Relaxed structures: Fm-3m Rb2TeCl6(111) on P63/mmc Li3P(0001)

1 cell of Rb2TeCl6(111) on 3 of Li3P(0001), with [1-10] along [1-100]; the film is strained by +1.9% and +1.9% in the plane and −1.1% along its normal. The learned potential PET-MAD placed the film on the substrate, for up to three pairs of terminations. DFT then relaxed up to 6 Å on each side of the interface, with the rest of the substrate held and the rest of the film rigid, and the same atoms of each slab alone.

The interface (24 Cl, 54 Li, 18 P, 8 Rb and 4 Te atoms), relaxed in r2SCAN+rVV10:
108
Lattice="0 7.3111 0 -6.3316 -3.6555 0 0 0 57.6" pbc="T T F"
Li -4.22 -2.435 6.946
Li -6.33 1.22 6.946
Li -2.109 1.22 6.946
P -2.111 -1.218 8.08
P -4.222 2.437 8.08
P -0.001 2.437 8.08
Li -4.221 0 8.193
Li 0 0 8.193
Li -2.111 3.655 8.193
Li -4.223 -2.437 9.369
Li -2.112 1.218 9.369
Li -0.002 4.874 9.369
Li -2.113 -1.218 10.605
Li -4.223 2.437 10.605
Li -0.002 2.437 10.605
P -4.221 -2.437 11.843
Li -4.221 0 11.843
Li 0 0 11.843
P -2.11 1.219 11.843
Li -2.11 3.656 11.843
P 0 4.874 11.843
Li -2.11 -1.218 13.094
Li -4.221 2.437 13.094
Li 0 2.437 13.094
Li -4.221 -2.437 14.359
Li -2.11 1.219 14.359
Li 0 4.874 14.359
P -2.11 -1.218 15.61
Li -4.221 0 15.61
Li 0 0 15.61
P -4.221 2.437 15.61
P 0 2.437 15.61
Li -2.11 3.656 15.61
Li -4.221 -2.437 16.861
Li -2.11 1.219 16.861
Li 0 4.874 16.861
Li -2.11 -1.218 18.126
Li -4.221 2.437 18.126
Li 0 2.437 18.126
P -4.221 -2.437 19.377
Li -4.221 0 19.377
Li 0 0 19.377
P -2.11 1.219 19.377
Li -2.11 3.656 19.377
P 0 4.874 19.377
Li -2.11 -1.218 20.628
Li -4.221 2.437 20.628
Li 0 2.437 20.628
Li -4.221 -2.437 21.892
Li -2.11 1.219 21.892
Li 0 4.874 21.892
P -2.112 -1.214 23.129
Li -4.221 0.003 23.149
P -4.217 2.437 23.129
P -0.003 2.434 23.13
Li -0.003 0.001 23.151
Li -2.111 3.655 23.153
Li -4.223 -2.433 24.369
Li -6.33 1.219 24.366
Li -2.113 1.218 24.446
Li -6.306 -1.187 25.649
Li -4.264 2.459 25.647
Li -2.102 6.047 25.647
P 0 4.876 26.839
P -4.222 -2.436 26.862
Li -4.189 0.014 26.864
Li -0.025 0.019 26.874
Li -2.11 3.624 26.884
P -2.111 1.221 27.052
Li -6.207 -1.112 28.132
Li -4.376 2.491 28.128
Li -2.095 5.951 28.13
Cl -5.417 -0.81 30.406
Cl -5.029 3.034 30.399
Cl -2.233 5.127 30.405
Rb -2.113 1.235 30.704
Te -0.005 4.888 31.77
Rb -4.226 -2.421 33.305
Cl -4.266 1.042 33.263
Cl -1.196 3.2 33.264
Cl -0.88 6.773 33.263
Cl -3.203 3.064 36.149
Cl -6.315 -2.387 36.151
Cl -3.151 -0.625 36.152
Rb -0.002 4.891 36.163
Te -4.224 -2.422 37.602
Rb -2.114 1.234 39.037
Cl -5.3 3.092 39.048
Cl -2.13 4.857 39.05
Cl -5.24 -0.593 39.054
Cl -1.092 -0.591 41.942
Cl -4.205 1.268 41.944
Cl -1.04 3.03 41.945
Rb -4.223 -2.42 41.956
Te -2.114 1.234 43.395
Cl -3.189 -0.563 44.842
Cl -0.019 1.202 44.843
Cl -3.13 3.062 44.847
Rb -0.003 4.89 44.831
Cl -5.335 -0.569 47.745
Rb -2.114 1.236 47.73
Cl -2.068 4.935 47.748
Cl -5.267 2.997 47.753
Te -0.003 4.89 49.277
Rb -4.225 -2.422 50.345
Cl -1.012 -0.545 50.666
Cl -4.2 1.185 50.654
Cl -1.112 3.07 50.667

The strained slab of Fm-3m Rb2TeCl6(111) alone (24 Cl, 8 Rb and 4 Te atoms), relaxed in r2SCAN+rVV10:
36
Lattice="0 7.3111 0 -6.3316 -3.6555 0 0 0 33.6" pbc="T T F"
Cl -5.44 -0.71 6.632
Cl -5.082 2.985 6.64
Cl -2.124 5.112 6.635
Rb -2.107 1.241 6.955
Te -6.325 1.241 8.011
Cl -4.271 1.058 9.538
Cl -1.172 3.202 9.539
Cl -0.87 6.759 9.542
Rb -4.217 -2.417 9.568
Cl -3.197 3.069 12.45
Cl -6.309 -2.382 12.452
Cl -3.145 -0.62 12.453
Rb -6.327 1.24 12.464
Te -4.218 -2.417 13.903
Rb -2.108 1.239 15.338
Cl -5.294 3.097 15.349
Cl -5.234 -0.588 15.355
Cl -2.124 4.862 15.351
Cl -1.086 -0.586 18.244
Cl -4.199 1.273 18.245
Cl -1.034 3.035 18.246
Rb -4.217 -2.415 18.257
Te -2.107 1.239 19.696
Cl -3.183 -0.558 21.143
Rb -6.329 1.239 21.132
Cl -0.013 1.207 21.145
Cl -3.124 3.067 21.148
Cl -5.329 -0.564 24.047
Rb -2.108 1.241 24.031
Cl -2.062 4.94 24.049
Cl -5.261 3.002 24.054
Te -6.328 1.239 25.578
Rb -4.219 -2.417 26.646
Cl -1.006 -0.54 26.968
Cl -4.194 1.19 26.955
Cl -1.106 3.075 26.968
